Relaxed surfaces of MnAl7WNb7O32 (Pm)

Miller indices refer to the conventional cell with roughly a = 12.2 Å, b = 7.6 Å, c = 6.5 Å, beta = 107.5°. A slab's termination, or an adsorbate's site, needn't be the most stable one. Unless it was free, the lattice is the bulk crystal's, which may come from another functional.

A (001) slab (28 Al, 4 Mn, 28 Nb, 128 O and 4 W atoms), relaxed in r2SCAN with the first 80 atoms held:
192
Lattice="7.5694 0 0 0 24.3784 0 0 0 25.5511" pbc="T T F"
Nb 1.894 4.298 11.301
Nb 5.675 4.298 11.301
Nb 3.785 10.389 11.311
Nb 1.894 16.487 11.301
Nb 5.675 16.487 11.301
Nb 3.785 22.579 11.311
O 0 3.783 11.525
O 3.785 3.763 11.483
W 0 10.415 11.487
O 0 15.972 11.525
O 3.785 15.952 11.483
W 0 22.605 11.487
O 1.852 9.947 11.583
O 5.717 9.947 11.583
O 1.852 22.136 11.583
O 5.717 22.136 11.583
Al 3.785 1.824 11.676
Al 0 1.863 11.704
Al 1.882 7.914 11.666
Al 5.688 7.914 11.666
Al 3.785 14.013 11.676
Al 0 14.052 11.704
Al 1.882 20.103 11.666
Al 5.688 20.103 11.666
O 3.785 8.333 11.838
O 0 8.371 11.754
O 3.785 20.522 11.838
O 0 20.56 11.754
O 1.892 2.179 11.904
O 5.678 2.179 11.904
O 1.869 6.072 11.876
O 5.7 6.072 11.876
O 3.785 12.161 11.919
O 1.892 14.368 11.904
O 5.678 14.368 11.904
O 1.869 18.261 11.876
O 5.7 18.261 11.876
O 3.785 24.35 11.919
O 0 0.007 11.955
O 0 12.196 11.955
O 3.785 1.936 13.645
O 1.936 4.13 13.61
O 5.634 4.13 13.61
O 1.98 7.965 13.597
O 5.589 7.965 13.597
O 3.785 10.223 13.646
O 0 10.395 13.626
O 3.785 14.125 13.645
O 1.936 16.32 13.61
O 5.634 16.32 13.61
O 1.98 20.155 13.597
O 5.589 20.155 13.597
O 3.785 22.412 13.646
O 0 22.584 13.626
O 0 1.967 13.664
O 0 14.157 13.664
Al 1.922 2.313 13.871
Al 5.647 2.313 13.871
Al 3.785 8.354 13.856
Al 1.922 14.502 13.871
Al 5.647 14.502 13.871
Al 3.785 20.543 13.856
O 3.785 6.372 14.013
Mn 0 8.43 14.037
O 3.785 18.561 14.013
Mn 0 20.619 14.037
O 1.906 0.372 14.055
O 5.663 0.372 14.055
O 0 6.281 14.052
O 1.906 12.561 14.055
O 5.663 12.561 14.055
O 0 18.47 14.052
Nb 1.897 5.901 14.24
Nb 5.673 5.901 14.24
Nb 1.897 18.09 14.24
Nb 5.673 18.09 14.24
Nb 3.785 12.003 14.25
Nb 0 12.124 14.311
Nb 3.785 24.192 14.25
Nb 0 24.313 14.311
O 0 0.22 7.329
O 0 12.409 7.329
O 3.785 0.137 7.385
O 1.773 6.1 7.385
O 5.796 6.1 7.385
O 3.785 12.326 7.385
O 1.773 18.289 7.385
O 5.797 18.289 7.385
O 0 3.889 7.492
O 3.785 3.928 7.507
O 2.129 9.87 7.458
O 5.441 9.87 7.458
O 0 16.078 7.492
O 3.785 16.117 7.507
O 2.129 22.058 7.458
O 5.44 22.058 7.458
O 0 8.399 7.615
Mn 0 10.442 7.598
O 0 20.588 7.616
Mn 0 22.632 7.598
O 1.906 2.386 7.678
O 5.664 2.386 7.678
Al 1.876 4.337 7.724
Al 5.693 4.337 7.724
O 3.785 7.942 7.709
Al 3.785 10.549 7.728
O 1.906 14.575 7.678
O 5.664 14.575 7.678
Al 1.876 16.527 7.724
Al 5.693 16.527 7.724
O 3.785 20.13 7.71
Al 3.785 22.738 7.728
Nb 3.785 1.875 8.048
Nb 1.901 7.845 8.029
Nb 5.669 7.845 8.029
Nb 3.785 14.064 8.048
Nb 1.901 20.034 8.029
Nb 5.669 20.034 8.029
Nb 0 1.882 8.069
Nb 0 14.071 8.069
O 1.881 4.425 9.536
O 5.689 4.425 9.536
O 1.881 16.614 9.536
O 5.689 16.614 9.536
O 3.785 10.568 9.553
O 3.785 22.757 9.553
O 3.785 1.691 9.842
O 1.883 7.816 9.843
O 5.687 7.816 9.843
O 0 10.617 9.768
O 3.785 13.88 9.842
O 1.883 20.005 9.843
O 5.687 20.005 9.843
O 0 22.806 9.768
O 0 1.69 9.874
O 0 13.879 9.874
O 1.886 2.445 15.763
O 5.683 2.445 15.763
O 3.785 8.502 15.778
O 1.886 14.634 15.763
O 5.683 14.634 15.763
O 3.785 20.692 15.778
O 1.896 5.852 16.049
O 5.674 5.852 16.049
O 3.785 11.889 16.041
O 1.896 18.042 16.049
O 5.674 18.042 16.049
O 3.785 24.078 16.041
O 0 8.617 16.062
O 0 11.852 16.096
O 0 20.806 16.062
O 0 24.041 16.096
Nb 1.891 2.328 17.547
Nb 5.679 2.328 17.547
Nb 1.891 14.518 17.547
Nb 5.679 14.518 17.547
Nb 3.785 8.433 17.567
Nb 3.785 20.623 17.567
Al 1.929 5.889 17.821
Al 5.641 5.889 17.821
W 0 8.402 17.763
Al 3.785 12.009 17.823
Al 1.929 18.078 17.821
Al 5.641 18.078 17.821
W 0 20.591 17.763
Al 3.785 24.198 17.823
O 0 1.806 17.943
O 3.785 1.797 17.922
Al 0 12.006 17.868
O 0 13.995 17.943
O 3.785 13.986 17.922
Al 0 24.195 17.868
O 1.868 7.927 18.04
O 5.701 7.927 18.04
O 1.868 20.116 18.04
O 5.702 20.116 18.04
O 1.889 0.245 18.104
O 5.681 0.245 18.104
O 0 6.388 18.142
O 3.785 6.361 18.096
O 1.889 12.434 18.104
O 5.681 12.434 18.104
O 0 18.577 18.142
O 3.785 18.55 18.096
O 1.896 4.088 18.181
O 5.673 4.088 18.181
O 3.785 10.182 18.18
O 1.896 16.277 18.181
O 5.673 16.277 18.181
O 3.785 22.372 18.18
O 0 10.143 18.36
O 0 22.332 18.36

A (010) slab (28 Al, 4 Mn, 28 Nb, 128 O and 4 W atoms), relaxed in r2SCAN with the first 96 atoms held:
192
Lattice="11.9636 0 0 3.086 12.6472 0 0 0 28.0665" pbc="T T F"
O 7.698 0.403 11.175
Al 2.598 0.764 11.175
O 10.419 0.757 11.175
O 1.14 1.933 11.175
Nb 11.274 2.333 11.175
O 3.714 2.39 11.175
O 9.789 3.849 11.175
Nb 2.214 4.008 11.175
O 12.343 4.415 11.175
O 3.033 5.605 11.175
Al 10.854 5.564 11.175
O 5.698 5.917 11.175
O 9.241 6.727 11.175
Al 4.141 7.088 11.175
O 11.962 7.08 11.175
O 2.683 8.257 11.175
O 5.257 8.713 11.175
Nb 12.817 8.656 11.175
O 11.332 10.173 11.175
Nb 3.757 10.331 11.175
O 13.886 10.738 11.175
O 4.576 11.928 11.175
Al 12.397 11.888 11.175
O 7.241 12.24 11.175
O 5.573 1.221 13.024
Al 4.154 2.387 13.037
O 8.302 2.407 13.039
O 10.387 5.544 12.979
O 7.116 7.545 13.024
Al 5.697 8.711 13.037
O 9.845 8.731 13.039
O 11.93 11.867 12.979
O 3.019 0.775 13.068
Nb 7.413 0.841 13.063
O 11.036 2.794 13.107
O 2.59 3.551 13.053
O 5.232 3.888 13.073
Al 9.341 3.92 13.078
O 7.876 5.055 13.09
Nb 6.061 5.483 13.065
O 4.562 7.099 13.068
Nb 8.956 7.165 13.063
O 12.579 9.118 13.107
O 4.133 9.875 13.053
O 6.775 10.212 13.073
Al 10.884 10.244 13.078
O 9.419 11.379 13.09
Nb 7.604 11.807 13.065
O 7.64 0.483 14.959
Al 2.645 0.769 14.959
O 10.739 0.861 14.959
O 1.188 1.945 14.959
O 3.751 2.389 14.959
W 11.387 2.469 14.959
O 9.778 3.758 14.959
Nb 2.349 3.997 14.959
O 12.479 4.308 14.959
O 3.092 5.629 14.959
Mn 11.013 5.68 14.959
O 5.737 5.943 14.959
O 9.183 6.807 14.959
Al 4.188 7.092 14.959
O 12.282 7.184 14.959
O 2.731 8.269 14.959
O 5.294 8.713 14.959
W 12.93 8.793 14.959
O 11.321 10.082 14.959
Nb 3.892 10.321 14.959
O 14.022 10.632 14.959
O 4.635 11.952 14.959
Mn 12.556 12.003 14.959
O 7.28 12.266 14.959
O 11.036 2.794 16.812
O 5.232 3.888 16.845
Al 9.341 3.92 16.841
O 7.876 5.055 16.828
O 12.579 9.118 16.812
O 6.775 10.212 16.845
Al 10.884 10.244 16.841
O 9.419 11.379 16.828
O 3.019 0.775 16.851
Nb 7.413 0.841 16.856
O 5.573 1.221 16.895
Al 4.154 2.387 16.882
O 8.302 2.407 16.88
O 2.59 3.551 16.866
Nb 6.061 5.483 16.854
O 10.387 5.544 16.94
O 4.562 7.099 16.851
Nb 8.956 7.165 16.856
O 7.116 7.545 16.895
Al 5.697 8.711 16.882
O 9.845 8.731 16.88
O 4.133 9.875 16.866
Nb 7.604 11.807 16.854
O 11.93 11.867 16.94
O 10.269 3.6 6.666
O 11.813 9.923 6.665
O 10.719 0.909 6.984
O 1.282 1.947 7.032
O 12.261 7.233 6.985
O 2.825 8.27 7.031
O 3.153 5.552 7.133
O 4.696 11.875 7.133
O 12.577 4.275 7.158
Mn 10.969 5.63 7.232
O 14.12 10.598 7.159
Mn 12.512 11.954 7.232
O 7.776 0.396 7.394
O 3.657 2.381 7.416
W 11.42 2.468 7.384
Nb 2.446 3.901 7.434
O 5.652 6.013 7.434
O 9.319 6.72 7.394
O 5.2 8.704 7.416
W 12.963 8.791 7.384
Nb 3.989 10.225 7.434
O 7.195 12.336 7.434
Al 2.643 0.744 7.511
Al 4.186 7.067 7.511
Nb 7.447 0.808 9.122
Nb 8.99 7.132 9.122
O 8.401 2.409 9.209
O 11.104 2.695 9.171
O 7.856 5.078 9.223
Nb 6.018 5.525 9.167
O 9.943 8.733 9.209
O 12.647 9.019 9.171
O 9.4 11.402 9.223
Nb 7.562 11.848 9.167
O 2.933 0.829 9.326
O 5.587 1.222 9.268
Al 4.225 2.372 9.33
O 2.452 3.644 9.275
O 5.126 3.928 9.256
O 10.398 5.404 9.325
O 4.475 7.152 9.326
O 7.13 7.545 9.268
Al 5.768 8.696 9.33
O 3.996 9.967 9.275
O 6.669 10.252 9.256
O 11.941 11.728 9.325
Al 9.177 3.968 9.501
Al 10.72 10.291 9.501
Al 2.522 0.774 18.726
O 10.315 0.768 18.747
O 3.804 2.306 18.718
O 9.688 3.911 18.683
Al 10.991 5.506 18.738
Al 4.065 7.098 18.726
O 11.858 7.092 18.747
O 5.347 8.63 18.718
O 11.231 10.235 18.683
Al 12.534 11.83 18.738
O 7.377 0.651 18.824
O 1.142 1.914 18.82
O 12.356 4.371 18.814
O 3.16 5.54 18.778
O 5.924 5.772 18.785
O 8.92 6.975 18.824
O 2.685 8.237 18.82
O 13.899 10.694 18.814
O 4.703 11.864 18.778
O 7.467 12.096 18.785
Nb 11.246 2.345 18.89
Nb 2.259 3.947 18.876
Nb 12.789 8.669 18.89
Nb 3.802 10.27 18.876
Al 4.179 2.393 20.516
Al 9.282 3.885 20.47
O 10.269 5.574 20.531
Al 5.722 8.717 20.516
Al 10.825 10.208 20.47
O 11.812 11.898 20.531
O 3.185 0.717 20.624
Nb 7.441 0.75 20.613
O 10.796 2.842 20.6
O 2.697 3.453 20.599
Nb 6.003 5.564 20.604
O 4.728 7.041 20.624
Nb 8.984 7.074 20.613
O 12.339 9.166 20.6
O 4.24 9.776 20.599
Nb 7.546 11.888 20.604
O 8.248 2.37 20.902
O 5.234 3.931 20.884
O 7.893 5.109 20.926
O 9.791 8.693 20.902
O 6.777 10.255 20.884
O 9.436 11.432 20.926
O 5.555 1.18 21.014
O 7.098 7.504 21.014

A (100) slab (14 Al, 2 Mn, 14 Nb, 64 O and 2 W atoms), relaxed in r2SCAN with the first 40 atoms held:
96
Lattice="7.5694 0 0 0 13.0182 0 0 0 27.7317" pbc="T T F"
Al 3.785 1.366 11.491
Al 3.785 7.876 11.491
Mn 0 1.217 11.618
Mn 0 7.726 11.618
O 3.785 6.14 12.209
O 3.785 12.649 12.209
O 1.852 4.015 12.325
O 5.717 4.015 12.325
O 1.852 10.524 12.325
O 5.717 10.524 12.325
O 0 5.963 12.495
O 0 12.472 12.495
W 0 4.247 12.743
Nb 3.785 4.407 12.665
W 0 10.756 12.743
Nb 3.785 10.916 12.665
O 3.785 2.13 13.21
O 3.785 8.639 13.21
O 0 2.202 13.368
O 0 8.711 13.368
O 3.785 4.361 14.538
O 3.785 10.87 14.538
O 0 4.338 14.582
O 0 10.847 14.582
Nb 3.785 2.091 15.089
Nb 3.785 8.6 15.089
Nb 0 2.069 15.223
Nb 0 8.578 15.223
O 3.785 0.345 15.507
O 3.785 6.854 15.507
O 0 0.308 15.558
O 1.906 2.445 15.563
O 5.663 2.445 15.563
O 0 6.817 15.558
O 1.906 8.954 15.563
O 5.663 8.954 15.563
Al 3.785 5.151 16.231
Al 3.785 11.66 16.231
Al 0 5.135 16.276
Al 0 11.645 16.276
O 1.896 0.408 7.593
O 5.673 0.408 7.593
O 1.897 6.917 7.593
O 5.673 6.917 7.593
Nb 1.9 6.477 9.225
Nb 5.67 6.477 9.225
Nb 1.9 12.986 9.225
Nb 5.67 12.986 9.225
O 1.922 4.596 9.383
O 5.648 4.596 9.383
O 1.922 11.105 9.383
O 5.647 11.105 9.383
O 0 0.288 9.768
O 3.785 0.397 9.776
O 0 6.798 9.768
O 3.785 6.906 9.776
Al 1.886 3.335 10.547
Al 5.684 3.335 10.547
Al 1.886 9.844 10.547
Al 5.684 9.844 10.547
O 1.984 1.578 10.919
O 5.586 1.578 10.919
O 3.785 3.318 10.938
O 0 3.376 10.933
O 1.984 8.087 10.919
O 5.585 8.087 10.919
O 3.785 9.827 10.938
O 0 9.885 10.933
O 1.888 4.97 16.73
O 5.681 4.97 16.73
O 1.888 11.479 16.73
O 5.681 11.479 16.73
O 0 3.296 16.945
O 3.785 3.311 16.914
O 0 9.805 16.945
O 3.785 9.82 16.914
Al 1.92 3.198 17.245
Al 5.649 3.198 17.245
Al 1.92 9.707 17.245
Al 5.649 9.707 17.245
O 3.785 6.032 17.928
O 3.785 12.541 17.928
O 0 6.011 17.981
O 0 12.52 17.981
O 1.897 1.868 18.36
O 5.672 1.868 18.36
O 1.897 8.377 18.36
O 5.672 8.377 18.36
Nb 1.897 6.5 18.477
Nb 5.672 6.5 18.477
Nb 1.897 13.009 18.477
Nb 5.672 13.009 18.477
O 1.927 6.036 20.102
O 5.643 6.036 20.102
O 1.927 12.546 20.102
O 5.643 12.546 20.102

A (110) slab (28 Al, 4 Mn, 28 Nb, 128 O and 4 W atoms), relaxed in r2SCAN with the first 90 atoms held:
192
Lattice="13.0182 0 0 -2.836 13.8701 0 0 0 28.892" pbc="T T F"
O -0.665 9.158 11.6
O 5.845 9.158 11.6
O 2.182 5.223 11.912
O 8.691 5.223 11.912
O -0.341 12.06 11.921
O 6.168 12.06 11.921
Nb 1.604 8.621 11.95
Nb 8.113 8.621 11.95
O 5.89 1.487 12.079
O 12.399 1.487 12.079
Nb 3.928 4.861 12.138
Nb 10.437 4.861 12.138
O 3.365 8.34 12.133
O 9.874 8.34 12.133
O -0.328 4.389 12.396
O 6.181 4.389 12.396
Al -1.462 7.739 12.525
Al 5.047 7.739 12.525
O 3.224 0.47 12.742
O 9.733 0.47 12.742
O 0.375 7.16 12.901
O 6.884 7.16 12.901
Al 2.307 13.813 13.085
Al 8.816 13.813 13.085
O 3.942 3.312 13.177
O 10.451 3.312 13.177
Nb -0.261 2.837 13.454
Nb 6.248 2.837 13.454
O 4.297 6.25 13.494
O 10.806 6.25 13.494
O -2.467 13.212 13.477
O 4.042 13.212 13.477
O 1.47 2.411 13.703
O 7.979 2.411 13.703
O 1.228 9.376 13.733
O 7.737 9.376 13.733
Nb -0.733 12.83 13.726
Nb 5.776 12.83 13.726
O 1.543 12.373 14.023
O 8.052 12.373 14.023
Al 3.187 1.886 14.091
Al 9.696 1.886 14.091
O -1.367 8.468 14.307
O 5.142 8.468 14.307
O 5.012 1.304 14.352
O 11.521 1.304 14.352
Al 0.468 7.881 14.726
Al 6.977 7.881 14.726
O -0.688 11.26 14.748
O 5.822 11.26 14.748
Nb 1.582 10.798 15.049
Nb 8.091 10.798 15.049
O 2.182 7.282 15.073
O 8.691 7.282 15.073
O 2.495 0.299 15.159
O 9.004 0.299 15.159
O -0.556 3.615 15.21
O 5.953 3.615 15.21
Nb 3.928 6.928 15.313
Nb 10.437 6.928 15.313
O 3.328 10.449 15.276
O 9.837 10.449 15.276
O -0.328 6.502 15.64
O 6.181 6.502 15.64
Al -1.478 9.842 15.671
Al 5.031 9.842 15.671
O 3.133 2.526 15.92
O 9.642 2.526 15.92
O 0.366 9.256 16.053
O 6.875 9.256 16.053
Mn 5.292 1.902 16.326
Mn 11.801 1.902 16.326
O 3.942 5.352 16.31
O 10.451 5.352 16.31
Nb -0.261 4.907 16.632
Nb 6.248 4.907 16.632
O 4.263 8.341 16.649
O 10.772 8.341 16.649
O 0.546 1.168 16.804
O 7.055 1.168 16.804
W 2.262 0.96 16.94
W 8.771 0.96 16.94
O 1.47 4.507 16.921
O 7.979 4.507 16.921
O 1.228 11.427 16.881
O 7.737 11.427 16.881
Al 3.187 3.94 17.244
Al 9.696 3.94 17.244
O 4.308 0.436 17.281
O 10.817 0.436 17.281
O 1.196 5.097 7.463
O 7.705 5.097 7.463
O 2.505 2.893 8.271
O 9.015 2.893 8.271
O 4.83 4.79 8.359
O 11.339 4.79 8.359
O -0.343 7.329 8.437
O 6.166 7.329 8.437
Al 0.966 3.708 8.544
Al 7.475 3.708 8.544
Nb 1.322 6.491 8.689
Nb 7.83 6.491 8.689
O 3.146 7.023 8.676
O 9.656 7.023 8.676
O -0.248 2.431 8.887
O 6.261 2.431 8.887
Nb 4.221 3.104 8.911
Nb 10.73 3.103 8.911
O 3.231 13.266 8.939
O 9.74 13.266 8.939
Al 4.763 6.443 9.085
Al 11.272 6.443 9.085
O 0.329 11.374 9.237
O 6.838 11.373 9.237
O 4.2 1.293 9.813
O 10.709 1.293 9.813
O 0.807 4.932 9.849
O 7.316 4.932 9.849
Mn 2.402 11.641 9.815
Mn 8.912 11.641 9.815
Nb 6.261 0.727 10.1
Nb 12.77 0.727 10.1
O 4.279 10.865 10.135
O 10.788 10.865 10.135
O 1.585 0.494 10.489
O 8.094 0.494 10.489
O 3.928 3.803 10.541
O 10.437 3.803 10.541
O 1.219 7.255 10.603
O 7.728 7.255 10.603
W -0.559 10.762 10.655
W 5.95 10.762 10.655
Al 3.293 0.288 10.948
Al 9.802 0.289 10.948
O 5.082 6.339 10.974
O 11.592 6.339 10.974
O 1.539 10.217 11.021
O 8.048 10.217 11.021
O 2.09 13.234 11.26
O 8.599 13.234 11.26
Al 0.503 5.774 11.51
Al 7.012 5.774 11.51
O -1.361 10.558 17.408
O 5.148 10.558 17.408
O 5.061 3.631 17.881
O 11.57 3.631 17.881
Al 0.457 9.836 17.879
Al 6.967 9.836 17.879
O -0.679 13.339 18.083
O 5.83 13.339 18.083
O 2.494 2.337 18.192
O 9.003 2.337 18.192
O -0.17 6.008 18.255
O 6.339 6.008 18.255
O 2.159 9.346 18.273
O 8.668 9.346 18.273
Nb 1.5 12.663 18.257
Nb 8.01 12.663 18.257
Nb 3.94 9.075 18.599
Nb 10.449 9.075 18.599
Al -1.522 11.797 18.729
Al 4.987 11.797 18.729
O 3.274 12.566 18.668
O 9.783 12.566 18.668
O 2.865 4.794 18.924
O 9.374 4.794 18.924
O -0.409 8.613 18.9
O 6.1 8.613 18.9
O 0.315 11.438 19.207
O 6.824 11.438 19.207
Al 5.307 3.627 19.742
Al 11.816 3.627 19.742
O 4.265 10.472 19.736
O 10.775 10.472 19.736
Nb -0.336 6.885 19.775
Nb 6.173 6.885 19.775
O 3.996 7.51 19.785
O 10.505 7.51 19.785
O 0.424 3.051 20.104
O 6.933 3.051 20.104
Nb 2.297 3.389 20.139
Nb 8.806 3.389 20.139
Al 3.095 6.024 20.253
Al 9.604 6.024 20.253
O 3.997 2.586 20.372
O 10.506 2.586 20.372
O 5.038 5.335 20.419
O 11.547 5.335 20.419
O 1.388 6.812 20.388
O 7.897 6.812 20.388
O 2.504 4.711 21.375
O 9.013 4.711 21.375
